Relaxed crystal structures

Cs3PrSb2O6 (P-3m1), relaxed in r2SCAN:
{"group": "P-3m1", "cell": {"a": 6.382, "c": 7.95}, "sites": [["Cs", "1a", 0, 0, 0], ["Cs", "2d", "1/3", "2/3", 0.3313], ["Pr", "1b", 0, 0, 0.5], ["Sb", "2d", "1/3", "2/3", 0.7894], ["O", "6i", 0.1778, 0.8222, 0.6757]]}

Cs24Pr8ScSb15O48 (P3m1), relaxed in r2SCAN:
{"group": "P3m1", "cell": {"a": 12.788, "c": 15.881}, "sites": [["Cs", "1a", 0, 0, 0], ["Cs", "1a", 0, 0, 0.4989], ["Cs", "1b", "1/3", "2/3", 0.1569], ["Cs", "1b", "1/3", "2/3", 0.6676], ["Cs", "1c", "2/3", "1/3", 0.3321], ["Cs", "1c", "2/3", "1/3", 0.8348], ["Cs", "3d", 0.1669, 0.8331, 0.3349], ["Cs", "3d", 0.1666, 0.8334, 0.8342], ["Cs", "3d", 0.5009, 0.4991, 0.0005], ["Cs", "3d", 0.5036, 0.4964, 0.4981], ["Cs", "3d", 0.833, 0.167, 0.1655], ["Cs", "3d", 0.8334, 0.1666, 0.665], ["Pr", "1a", 0, 0, 0.2499], ["Pr", "1a", 0, 0, 0.7491], ["Pr", "3d", 0.5001, 0.4999, 0.2508], ["Pr", "3d", 0.5001, 0.4999, 0.7498], ["Sc", "1b", "1/3", "2/3", 0.3711], ["Sb", "1b", "1/3", "2/3", 0.8943], ["Sb", "1c", "2/3", "1/3", 0.1035], ["Sb", "1c", "2/3", "1/3", 0.606], ["Sb", "3d", 0.1668, 0.8332, 0.1053], ["Sb", "3d", 0.1671, 0.8329, 0.605], ["Sb", "3d", 0.8336, 0.1664, 0.3942], ["Sb", "3d", 0.8336, 0.1664, 0.8939], ["O", "3d", 0.0892, 0.9108, 0.1623], ["O", "3d", 0.0892, 0.9108, 0.6613], ["O", "3d", 0.4109, 0.5891, 0.8372], ["O", "3d", 0.4175, 0.5825, 0.3459], ["O", "3d", 0.589, 0.411, 0.1604], ["O", "3d", 0.5891, 0.4109, 0.6629], ["O", "3d", 0.9114, 0.0886, 0.3377], ["O", "3d", 0.9112, 0.0888, 0.8367], ["O", "6e", 0.0896, 0.412, 0.6619], ["O", "6e", 0.0908, 0.4131, 0.1619], ["O", "6e", 0.4107, 0.0888, 0.8372], ["O", "6e", 0.4111, 0.09, 0.337]]}

Cs24Pr8GaSb15O48 (P3m1), relaxed in r2SCAN:
{"group": "P3m1", "cell": {"a": 12.762, "c": 15.908}, "sites": [["Cs", "1a", 0, 0, 0], ["Cs", "1a", 0, 0, 0.4993], ["Cs", "1b", "1/3", "2/3", 0.1434], ["Cs", "1b", "1/3", "2/3", 0.6633], ["Cs", "1c", "2/3", "1/3", 0.3331], ["Cs", "1c", "2/3", "1/3", 0.8325], ["Cs", "3d", 0.1667, 0.8333, 0.8332], ["Cs", "3d", 0.1685, 0.8315, 0.3362], ["Cs", "3d", 0.4984, 0.5016, 0.497], ["Cs", "3d", 0.5014, 0.4986, 0.9987], ["Cs", "3d", 0.8332, 0.1668, 0.1658], ["Cs", "3d", 0.8332, 0.1668, 0.6644], ["Pr", "1a", 0, 0, 0.2511], ["Pr", "1a", 0, 0, 0.7496], ["Pr", "3d", 0.4997, 0.5003, 0.2499], ["Pr", "3d", 0.5003, 0.4997, 0.7481], ["Ga", "1b", "1/3", "2/3", 0.3478], ["Sb", "1b", "1/3", "2/3", 0.8916], ["Sb", "1c", "2/3", "1/3", 0.1044], ["Sb", "1c", "2/3", "1/3", 0.6035], ["Sb", "3d", 0.1663, 0.8337, 0.1052], ["Sb", "3d", 0.1664, 0.8336, 0.6044], ["Sb", "3d", 0.8331, 0.1669, 0.3942], ["Sb", "3d", 0.8332, 0.1668, 0.8935], ["O", "3d", 0.0891, 0.9109, 0.1631], ["O", "3d", 0.0889, 0.9111, 0.6619], ["O", "3d", 0.4111, 0.5889, 0.8352], ["O", "3d", 0.4138, 0.5862, 0.3422], ["O", "3d", 0.5888, 0.4112, 0.1609], ["O", "3d", 0.589, 0.411, 0.6607], ["O", "3d", 0.9112, 0.0888, 0.3384], ["O", "3d", 0.9111, 0.0889, 0.8373], ["O", "6e", 0.0893, 0.4115, 0.6608], ["O", "6e", 0.0908, 0.4135, 0.161], ["O", "6e", 0.411, 0.0892, 0.3367], ["O", "6e", 0.4111, 0.0889, 0.8364]]}

Cs24Pr8InSb15O48 (P3m1), relaxed in r2SCAN:
{"group": "P3m1", "cell": {"a": 12.798, "c": 15.916}, "sites": [["Cs", "1a", 0, 0, 0], ["Cs", "1a", 0, 0, 0.4996], ["Cs", "1b", "1/3", "2/3", 0.1434], ["Cs", "1b", "1/3", "2/3", 0.6643], ["Cs", "1c", "2/3", "1/3", 0.3321], ["Cs", "1c", "2/3", "1/3", 0.8338], ["Cs", "3d", 0.1671, 0.8329, 0.3363], ["Cs", "3d", 0.1666, 0.8334, 0.8338], ["Cs", "3d", 0.5012, 0.4988, 0.999], ["Cs", "3d", 0.5024, 0.4976, 0.4983], ["Cs", "3d", 0.8333, 0.1667, 0.1653], ["Cs", "3d", 0.8334, 0.1666, 0.665], ["Pr", "1a", 0, 0, 0.2508], ["Pr", "1a", 0, 0, 0.7496], ["Pr", "3d", 0.5002, 0.4998, 0.749], ["Pr", "3d", 0.5013, 0.4987, 0.2497], ["In", "1b", "1/3", "2/3", 0.3587], ["Sb", "1b", "1/3", "2/3", 0.8922], ["Sb", "1c", "2/3", "1/3", 0.1025], ["Sb", "1c", "2/3", "1/3", 0.6059], ["Sb", "3d", 0.1667, 0.8333, 0.1061], ["Sb", "3d", 0.1666, 0.8334, 0.6054], ["Sb", "3d", 0.8332, 0.1668, 0.3934], ["Sb", "3d", 0.8333, 0.1667, 0.8936], ["O", "3d", 0.0894, 0.9106, 0.1634], ["O", "3d", 0.089, 0.911, 0.6622], ["O", "3d", 0.411, 0.589, 0.836], ["O", "3d", 0.4223, 0.5777, 0.3491], ["O", "3d", 0.5891, 0.4109, 0.1592], ["O", "3d", 0.5892, 0.4108, 0.6629], ["O", "3d", 0.9114, 0.0886, 0.338], ["O", "3d", 0.9111, 0.0889, 0.8372], ["O", "6e", 0.0893, 0.4113, 0.6621], ["O", "6e", 0.0918, 0.4143, 0.162], ["O", "6e", 0.4109, 0.0888, 0.837], ["O", "6e", 0.4112, 0.0908, 0.3355]]}

Cs24Pr8BiSb15O48 (P3m1), relaxed in r2SCAN:
{"group": "P3m1", "cell": {"a": 12.776, "c": 15.893}, "sites": [["Cs", "1a", 0, 0, 0], ["Cs", "1a", 0, 0, 0.4993], ["Cs", "1b", "1/3", "2/3", 0.1703], ["Cs", "1b", "1/3", "2/3", 0.6684], ["Cs", "1c", "2/3", "1/3", 0.3335], ["Cs", "1c", "2/3", "1/3", 0.8351], ["Cs", "3d", 0.1667, 0.8333, 0.3339], ["Cs", "3d", 0.1666, 0.8334, 0.8345], ["Cs", "3d", 0.4999, 0.5001, 0.0007], ["Cs", "3d", 0.5029, 0.4971, 0.5], ["Cs", "3d", 0.8333, 0.1667, 0.1655], ["Cs", "3d", 0.8334, 0.1666, 0.6657], ["Pr", "1a", 0, 0, 0.2495], ["Pr", "1a", 0, 0, 0.7495], ["Pr", "3d", 0.5003, 0.4997, 0.2502], ["Pr", "3d", 0.5, 0.5, 0.7505], ["Bi", "1b", "1/3", "2/3", 0.403], ["Sb", "1b", "1/3", "2/3", 0.8955], ["Sb", "1c", "2/3", "1/3", 0.1046], ["Sb", "1c", "2/3", "1/3", 0.6063], ["Sb", "3d", 0.1669, 0.8331, 0.1053], ["Sb", "3d", 0.167, 0.833, 0.6054], ["Sb", "3d", 0.8335, 0.1665, 0.3945], ["Sb", "3d", 0.8336, 0.1664, 0.8945], ["O", "3d", 0.0889, 0.9111, 0.1618], ["O", "3d", 0.0891, 0.9109, 0.6617], ["O", "3d", 0.411, 0.589, 0.8383], ["O", "3d", 0.4144, 0.5856, 0.3404], ["O", "3d", 0.589, 0.411, 0.1615], ["O", "3d", 0.5889, 0.4111, 0.663], ["O", "3d", 0.9112, 0.0888, 0.3375], ["O", "3d", 0.9111, 0.0889, 0.8372], ["O", "6e", 0.089, 0.4112, 0.1623], ["O", "6e", 0.0892, 0.4116, 0.6623], ["O", "6e", 0.4109, 0.0888, 0.8378], ["O", "6e", 0.4113, 0.0895, 0.3378]]}

Cs24Pr8Sb15O45(BO3) (P3m1), relaxed in r2SCAN:
{"group": "P3m1", "cell": {"a": 12.696, "c": 15.93}, "sites": [["Cs", "1a", 0, 0, 0], ["Cs", "1a", 0, 0, 0.4981], ["Cs", "1b", "1/3", "2/3", 0.1643], ["Cs", "1b", "1/3", "2/3", 0.6672], ["Cs", "1c", "2/3", "1/3", 0.3554], ["Cs", "1c", "2/3", "1/3", 0.8355], ["Cs", "3d", 0.1671, 0.8329, 0.3314], ["Cs", "3d", 0.1668, 0.8332, 0.8344], ["Cs", "3d", 0.4982, 0.5018, 0.4992], ["Cs", "3d", 0.5045, 0.4955, 0.0014], ["Cs", "3d", 0.8284, 0.1716, 0.1631], ["Cs", "3d", 0.8333, 0.1667, 0.666], ["Pr", "1a", 0, 0, 0.2469], ["Pr", "1a", 0, 0, 0.749], ["Pr", "3d", 0.4996, 0.5004, 0.7509], ["Pr", "3d", 0.5043, 0.4957, 0.2484], ["Sb", "1b", "1/3", "2/3", 0.3896], ["Sb", "1b", "1/3", "2/3", 0.8974], ["Sb", "1c", "2/3", "1/3", 0.6072], ["Sb", "3d", 0.1671, 0.8329, 0.1036], ["Sb", "3d", 0.167, 0.833, 0.6049], ["Sb", "3d", 0.8345, 0.1655, 0.3949], ["Sb", "3d", 0.8339, 0.1661, 0.8954], ["B", "1c", "2/3", "1/3", 0.1702], ["O", "3d", 0.089, 0.911, 0.1595], ["O", "3d", 0.0888, 0.9112, 0.6611], ["O", "3d", 0.4114, 0.5886, 0.8402], ["O", "3d", 0.412, 0.588, 0.3337], ["O", "3d", 0.5888, 0.4112, 0.6641], ["O", "3d", 0.6029, 0.3971, 0.1733], ["O", "3d", 0.9114, 0.0886, 0.336], ["O", "3d", 0.9112, 0.0888, 0.837], ["O", "6e", 0.086, 0.4104, 0.16], ["O", "6e", 0.0889, 0.4114, 0.6625], ["O", "6e", 0.4114, 0.0886, 0.3395], ["O", "6e", 0.4118, 0.089, 0.8393]]}

Cs24Pr7LuSb16O48 (P-3m1), relaxed in r2SCAN:
{"group": "P-3m1", "cell": {"a": 12.718, "c": 15.879}, "sites": [["Cs", "2c", 0, 0, 0.2525], ["Cs", "2d", "1/3", "2/3", 0.0844], ["Cs", "2d", "1/3", "2/3", 0.5852], ["Cs", "6i", 0.166, 0.834, 0.4148], ["Cs", "6i", 0.1665, 0.8335, 0.9154], ["Cs", "6i", 0.4997, 0.5003, 0.7495], ["Pr", "1a", 0, 0, 0], ["Pr", "3e", 0.5, 0, 0], ["Pr", "3f", 0.5, 0, 0.5], ["Lu", "1b", 0, 0, 0.5], ["Sb", "2d", "1/3", "2/3", 0.3551], ["Sb", "2d", "1/3", "2/3", 0.8546], ["Sb", "6i", 0.1621, 0.8379, 0.6412], ["Sb", "6i", 0.1667, 0.8333, 0.1454], ["O", "6i", 0.0848, 0.9152, 0.581], ["O", "6i", 0.0888, 0.9112, 0.0882], ["O", "6i", 0.4112, 0.5888, 0.4122], ["O", "6i", 0.4112, 0.5888, 0.9116], ["O", "12j", 0.0877, 0.4082, 0.5874], ["O", "12j", 0.0888, 0.4113, 0.0883]]}

Cs24Pr7YSb16O48 (P-3m1), relaxed in r2SCAN:
{"group": "P-3m1", "cell": {"a": 12.731, "c": 15.883}, "sites": [["Cs", "2c", 0, 0, 0.2517], ["Cs", "2d", "1/3", "2/3", 0.0844], ["Cs", "2d", "1/3", "2/3", 0.585], ["Cs", "6i", 0.1662, 0.8338, 0.415], ["Cs", "6i", 0.1666, 0.8334, 0.9155], ["Cs", "6i", 0.4998, 0.5002, 0.7496], ["Pr", "1a", 0, 0, 0], ["Pr", "3e", 0.5, 0, 0], ["Pr", "3f", 0.5, 0, 0.5], ["Y", "1b", 0, 0, 0.5], ["Sb", "2d", "1/3", "2/3", 0.3552], ["Sb", "2d", "1/3", "2/3", 0.8548], ["Sb", "6i", 0.1634, 0.8366, 0.6422], ["Sb", "6i", 0.1667, 0.8333, 0.1452], ["O", "6i", 0.086, 0.914, 0.5827], ["O", "6i", 0.0888, 0.9112, 0.0881], ["O", "6i", 0.4112, 0.5888, 0.4122], ["O", "6i", 0.4112, 0.5888, 0.9117], ["O", "12j", 0.0881, 0.409, 0.5875], ["O", "12j", 0.0888, 0.4112, 0.0882]]}

Cs24LaPr7Sb16O48 (P-3m1), relaxed in r2SCAN:
{"group": "P-3m1", "cell": {"a": 12.769, "c": 15.899}, "sites": [["Cs", "2c", 0, 0, 0.2502], ["Cs", "2d", "1/3", "2/3", 0.0842], ["Cs", "2d", "1/3", "2/3", 0.5844], ["Cs", "6i", 0.1667, 0.8333, 0.4157], ["Cs", "6i", 0.1667, 0.8333, 0.9158], ["Cs", "6i", 0.4999, 0.5001, 0.7499], ["La", "1a", 0, 0, 0], ["Pr", "1b", 0, 0, 0.5], ["Pr", "3e", 0.5, 0, 0], ["Pr", "3f", 0.5, 0, 0.5], ["Sb", "2d", "1/3", "2/3", 0.3554], ["Sb", "2d", "1/3", "2/3", 0.8553], ["Sb", "6i", 0.1672, 0.8328, 0.1451], ["Sb", "6i", 0.1667, 0.8333, 0.6446], ["O", "6i", 0.0893, 0.9107, 0.0887], ["O", "6i", 0.0889, 0.9111, 0.5878], ["O", "6i", 0.4111, 0.5889, 0.4122], ["O", "6i", 0.4111, 0.5889, 0.9121], ["O", "12j", 0.089, 0.4115, 0.0879], ["O", "12j", 0.0889, 0.4111, 0.5878]]}
